Relaxed structures: Ti2ZnO

In Ti2ZnO, every Ti atom was replaced by V, Zr or Hf. Each began in the structure of Ti2ZnO, and the atoms and the lattice relaxed within its symmetry.

Ti2ZnO (Cmcm), relaxed in r2SCAN:
{"group": "Cmcm", "cell": {"a": 2.912, "b": 16.784, "c": 4.084}, "sites": [["O", "4c", 0, 0.2962, 0.25], ["Ti", "4c", 0, 0.1088, 0.75], ["Ti", "4c", 0, 0.2999, 0.75], ["Zn", "4c", 0, 0.4598, 0.75]]}

Ti2ZnO (Cmcm), relaxed in HSE06:
{"group": "Cmcm", "cell": {"a": 2.901, "b": 16.933, "c": 4.063}, "sites": [["O", "4c", 0, 0.2945, 0.25], ["Ti", "4c", 0, 0.1113, 0.75], ["Ti", "4c", 0, 0.3013, 0.75], ["Zn", "4c", 0, 0.4593, 0.75]]}

V2ZnO (Cmcm), relaxed in PBEsol:
{"group": "Cmcm", "cell": {"a": 2.62, "b": 16.503, "c": 4.032}, "sites": [["O", "4c", 0, 0.291, 0.25], ["V", "4c", 0, 0.1152, 0.75], ["V", "4c", 0, 0.3083, 0.75], ["Zn", "4c", 0, 0.4611, 0.75]]}

V2ZnO (Cmcm), relaxed in HSE06:
{"group": "Cmcm", "cell": {"a": 2.602, "b": 16.752, "c": 4.047}, "sites": [["O", "4c", 0, 0.2892, 0.25], ["V", "4c", 0, 0.1175, 0.75], ["V", "4c", 0, 0.3095, 0.75], ["Zn", "4c", 0, 0.4611, 0.75]]}

Zr2ZnO (Cmcm), relaxed in PBEsol:
{"group": "Cmcm", "cell": {"a": 3.225, "b": 17.209, "c": 4.331}, "sites": [["O", "4c", 0, 0.302, 0.25], ["Zn", "4c", 0, 0.4596, 0.75], ["Zr", "4c", 0, 0.1015, 0.75], ["Zr", "4c", 0, 0.2941, 0.75]]}

Zr2ZnO (Cmcm), relaxed in HSE06:
{"group": "Cmcm", "cell": {"a": 3.244, "b": 17.496, "c": 4.344}, "sites": [["O", "4c", 0, 0.3005, 0.25], ["Zn", "4c", 0, 0.4605, 0.75], ["Zr", "4c", 0, 0.1041, 0.75], ["Zr", "4c", 0, 0.2946, 0.75]]}

Hf2ZnO (Cmcm), relaxed in PBEsol:
{"group": "Cmcm", "cell": {"a": 3.168, "b": 17.202, "c": 4.29}, "sites": [["Hf", "4c", 0, 0.1015, 0.75], ["Hf", "4c", 0, 0.2969, 0.75], ["O", "4c", 0, 0.3007, 0.25], ["Zn", "4c", 0, 0.4593, 0.75]]}

Hf2ZnO (Cmcm), relaxed in HSE06:
{"group": "Cmcm", "cell": {"a": 3.185, "b": 17.597, "c": 4.311}, "sites": [["Hf", "4c", 0, 0.104, 0.75], ["Hf", "4c", 0, 0.2991, 0.75], ["O", "4c", 0, 0.2975, 0.25], ["Zn", "4c", 0, 0.46, 0.75]]}

V2ZnO (Cmcm), held on the lattice of Ti2ZnO, relaxed in r2SCAN:
{"group": "Cmcm", "cell": {"a": 2.912, "b": 16.784, "c": 4.084}, "sites": [["O", "4c", 0, 0.2892, 0.25], ["V", "4c", 0, 0.121, 0.75], ["V", "4c", 0, 0.3073, 0.75], ["Zn", "4c", 0, 0.4599, 0.75]]}

V2ZnO (Cmcm), held on the lattice of Ti2ZnO, relaxed in PBEsol:
{"group": "Cmcm", "cell": {"a": 2.961, "b": 16.14, "c": 4.101}, "sites": [["O", "4c", 0, 0.2921, 0.25], ["V", "4c", 0, 0.12, 0.75], ["V", "4c", 0, 0.303, 0.75], ["Zn", "4c", 0, 0.4597, 0.75]]}

V2ZnO (Cmcm), held on the lattice of Ti2ZnO, relaxed in HSE06:
{"group": "Cmcm", "cell": {"a": 2.901, "b": 16.938, "c": 4.063}, "sites": [["O", "4c", 0, 0.2875, 0.25], ["V", "4c", 0, 0.1247, 0.75], ["V", "4c", 0, 0.3075, 0.75], ["Zn", "4c", 0, 0.4588, 0.75]]}
